Relaxed structures: Pnma Mg2SiO4(010) on R-3c Al2O3(01-12)

1 cell of Mg2SiO4(010) on 2 of Al2O3(01-12), with [001] along [2-1-10]; the film is strained by +1.1% and +0.2% in the plane and −0.3% along its normal. The learned potential PET-MAD placed the film on the substrate, for up to three pairs of terminations. DFT then relaxed up to 6 Å on each side of the interface, with the rest of the substrate held and the rest of the film rigid, and the same atoms of each slab alone.

The interface (40 Al, 28 Mg, 116 O and 14 Si atoms), relaxed in r2SCAN+rVV10:
198
Lattice="4.7491 0 0 0 10.229 0 0 0 51.2" pbc="T T F"
O 3.141 1.017 6.646
O 3.983 3.575 6.647
O 3.141 6.132 6.646
O 3.983 8.689 6.647
Al 4.614 0.123 7.054
Al 2.51 2.68 7.055
Al 4.614 5.237 7.054
Al 2.51 7.795 7.055
O 0.93 1.597 7.56
O 1.445 4.154 7.56
O 0.93 6.712 7.56
O 1.445 9.268 7.56
Al 2.357 0.474 8.335
Al 0.019 3.032 8.336
Al 2.357 5.589 8.335
Al 0.019 8.146 8.336
O 3.11 2.291 8.785
O 4.014 4.849 8.786
O 3.11 7.406 8.785
O 4.014 9.964 8.786
O 1.638 0.562 10.061
O 0.736 3.118 10.062
O 1.638 5.676 10.061
O 0.736 8.232 10.062
Al 2.376 2.348 10.447
Al 4.748 4.905 10.448
Al 2.376 7.463 10.447
Al 4.748 10.02 10.448
O 3.829 1.233 11.155
O 3.295 3.791 11.155
O 3.829 6.348 11.155
O 3.295 8.905 11.155
Al 2.375 0.119 11.863
Al 0 2.676 11.863
Al 2.375 5.233 11.863
Al 0 7.79 11.863
O 1.647 1.909 12.219
O 0.727 4.466 12.219
O 1.647 7.023 12.219
O 0.727 9.58 12.219
O 3.102 0.206 13.564
O 4.022 2.763 13.564
O 3.102 5.32 13.564
O 4.022 7.878 13.564
Al 2.375 1.996 13.919
Al 0 4.553 13.919
Al 2.375 7.11 13.919
Al 0 9.668 13.919
O 0.92 0.881 14.627
O 1.454 3.438 14.627
O 0.92 5.995 14.627
O 1.454 8.553 14.627
Al 0 2.323 15.335
Al 2.375 4.881 15.335
Al 0 7.438 15.335
Al 2.375 9.995 15.335
O 3.102 1.556 15.69
O 4.022 4.114 15.69
O 3.102 6.671 15.69
O 4.022 9.228 15.69
O 0.727 2.411 17.036
O 1.647 4.968 17.036
O 0.727 7.525 17.036
O 1.647 10.082 17.036
Al 2.375 1.643 17.391
Al 0 4.201 17.391
Al 2.375 6.758 17.391
Al 0 9.315 17.391
O 3.828 0.531 18.081
O 3.296 3.09 18.088
O 3.832 5.637 18.1
O 3.292 8.196 18.079
Al 0.003 1.973 18.774
Al 2.377 4.529 18.822
Al 0.005 7.088 18.799
Al 2.37 9.62 18.798
O 1.639 1.206 19.17
O 0.737 3.754 19.21
O 1.645 6.309 19.19
O 0.723 8.872 19.181
O 4.02 2.043 20.44
O 3.083 4.567 20.517
O 4.014 7.151 20.456
O 3.094 9.709 20.468
Al 2.387 1.199 20.85
Al 4.73 3.87 20.911
Al 2.374 6.421 20.906
Al 4.709 8.946 20.914
O 0.934 0.155 21.618
O 0.913 5.269 21.683
O 1.416 7.816 21.654
O 1.489 2.644 21.767
Al 4.694 1.596 22.059
Al 4.656 6.786 22.211
Al 2.437 4.316 22.355
Al 2.373 9.257 22.447
O 3.193 0.761 22.572
O 3.173 5.925 22.577
O 3.955 8.425 22.623
O 3.977 3.214 22.662
Mg 2.595 2.152 23.74
O 2 4.048 24.142
O 1.616 9.279 24.086
O 1.415 1.518 25.119
O 2.017 6.613 25.25
Si 0.881 10.165 25.231
O 4.228 5.025 25.346
Si 2.636 5.123 25.276
O 4.034 10.165 25.312
Mg 2.935 8.381 25.395
Mg 0.569 3.386 25.551
O 1.883 4.46 26.616
Mg 0.584 6.144 26.647
O 1.626 9.596 26.592
Mg 2.956 0.891 26.745
O 4.207 2.581 26.968
O 4.034 7.762 26.97
O 1.819 1.893 28.212
Mg 2.908 3.816 28.25
O 4.014 5.534 28.243
O 1.69 7.036 28.232
Si 3.306 7.025 28.248
O 4.252 0.395 28.275
Si 0.204 1.889 28.264
Mg 0.61 8.9 28.255
O 4.253 2.62 29.552
O 4.007 7.735 29.552
Mg 2.942 0.959 29.733
Mg 0.569 6.074 29.733
O 1.879 4.412 29.914
O 1.632 9.526 29.915
O 4.044 0.013 31.213
O 1.619 1.494 31.214
Mg 0.539 3.244 31.213
Si 2.598 5.111 31.213
O 4.216 5.129 31.213
O 1.891 6.609 31.214
Mg 2.972 8.357 31.213
Si 0.912 10.226 31.213
O 1.881 4.412 32.514
O 1.63 9.526 32.514
Mg 2.943 0.958 32.694
Mg 0.569 6.072 32.695
O 4.256 2.62 32.875
O 4.005 7.734 32.874
O 4.266 0.423 34.175
Si 0.224 1.921 34.176
O 1.841 1.903 34.175
Mg 2.912 3.788 34.175
O 3.995 5.538 34.175
O 1.671 7.019 34.175
Si 3.288 7.036 34.175
Mg 0.6 8.904 34.175
O 4.253 2.62 35.475
O 4.007 7.735 35.474
Mg 2.942 0.959 35.656
Mg 0.569 6.074 35.656
O 1.879 4.412 35.837
O 1.632 9.526 35.838
O 4.044 0.013 37.136
O 1.619 1.494 37.137
Mg 0.539 3.244 37.136
Si 2.598 5.111 37.136
O 4.216 5.129 37.136
O 1.891 6.609 37.137
Mg 2.972 8.357 37.136
Si 0.912 10.226 37.136
O 1.881 4.412 38.437
O 1.63 9.526 38.437
Mg 2.943 0.958 38.617
Mg 0.569 6.072 38.618
O 4.256 2.62 38.798
O 4.005 7.734 38.797
O 4.25 0.393 40.113
Si 0.2 1.899 40.083
O 1.811 1.865 40.062
Mg 2.941 3.842 40.102
O 4.046 5.554 40.111
Si 3.32 7.025 40.122
Mg 0.599 8.885 40.125
O 1.701 7.06 40.152
O 4.181 2.636 41.324
O 4.011 7.786 41.412
Mg 2.879 0.925 41.545
O 1.973 4.529 41.722
Mg 0.676 6.155 41.786
O 1.495 9.441 41.962
Mg 0.669 3.4 42.694
O 1.408 1.601 42.778
O 4.366 5.012 43.031
Mg 2.846 8.335 42.974
Si 0.793 0.119 43.169
O 3.909 0.158 43.175
Si 2.768 4.964 43.156
O 2.163 6.496 43.3
O 2.352 3.671 44.114
Mg 2.58 1.623 44.331
O 1.544 10.094 44.564

The strained slab of Pnma Mg2SiO4(010) alone (28 Mg, 56 O and 14 Si atoms), relaxed in r2SCAN+rVV10:
98
Lattice="4.7491 0 0 0 10.229 0 0 0 34.56" pbc="T T F"
O 1.608 9.969 6.915
Mg 2.649 1.573 7.111
O 2.387 3.638 7.289
O 2.178 6.474 8.091
O 3.94 0.169 8.228
Si 2.789 4.944 8.244
Si 0.819 0.087 8.273
O 4.386 4.998 8.372
Mg 2.82 8.334 8.403
O 1.428 1.579 8.614
Mg 0.69 3.387 8.703
O 1.515 9.442 9.502
Mg 0.688 6.139 9.618
O 1.99 4.512 9.675
Mg 2.892 0.908 9.879
O 4.012 7.785 9.979
O 4.199 2.62 10.072
O 1.711 7.043 11.249
O 4.257 0.383 11.298
Si 0.207 1.891 11.326
O 1.82 1.861 11.335
Mg 2.954 3.837 11.31
O 4.06 5.55 11.282
Si 3.332 7.023 11.275
Mg 0.607 8.875 11.308
O 4.261 2.614 12.607
O 4.015 7.729 12.607
Mg 2.95 0.953 12.789
Mg 0.577 6.068 12.788
O 1.887 4.405 12.969
O 1.64 9.519 12.97
O 4.053 0.007 14.269
O 1.627 1.488 14.269
Mg 0.547 3.238 14.269
Si 2.607 5.105 14.268
O 4.224 5.123 14.269
O 1.9 6.603 14.269
Mg 2.98 8.351 14.269
Si 0.921 10.219 14.269
O 1.89 4.406 15.569
O 1.638 9.52 15.569
Mg 2.951 0.952 15.75
Mg 0.577 6.066 15.75
O 4.264 2.614 15.931
O 4.013 7.728 15.93
O 4.274 0.417 17.23
Si 0.232 1.914 17.231
O 1.849 1.897 17.231
Mg 2.921 3.782 17.231
O 4.003 5.532 17.23
O 1.679 7.013 17.231
Si 3.296 7.029 17.23
Mg 0.608 8.898 17.231
O 4.261 2.614 18.53
O 4.015 7.729 18.53
Mg 2.95 0.953 18.712
Mg 0.577 6.068 18.711
O 1.887 4.405 18.892
O 1.64 9.519 18.893
O 4.053 0.007 20.192
O 1.627 1.488 20.192
Mg 0.547 3.238 20.192
Si 2.607 5.105 20.191
O 4.224 5.123 20.192
O 1.9 6.603 20.192
Mg 2.98 8.351 20.192
Si 0.921 10.219 20.192
O 1.89 4.406 21.492
O 1.638 9.52 21.492
Mg 2.951 0.952 21.673
Mg 0.577 6.066 21.673
O 4.264 2.614 21.854
O 4.013 7.728 21.853
Si 0.208 1.892 23.138
O 1.819 1.859 23.118
O 4.258 0.387 23.169
Mg 2.949 3.836 23.157
O 4.055 5.548 23.167
Si 3.329 7.019 23.177
O 1.709 7.053 23.207
Mg 0.607 8.879 23.181
O 4.189 2.629 24.379
O 4.019 7.78 24.468
Mg 2.887 0.918 24.6
O 1.981 4.522 24.778
Mg 0.685 6.149 24.842
O 1.504 9.435 25.017
Mg 0.678 3.394 25.75
O 1.416 1.595 25.833
Mg 2.854 8.328 26.029
O 4.374 5.006 26.086
Si 0.801 0.113 26.224
O 3.917 0.152 26.231
Si 2.777 4.958 26.211
O 2.171 6.49 26.355
O 2.36 3.665 27.169
Mg 2.588 1.616 27.386
O 1.552 10.088 27.62
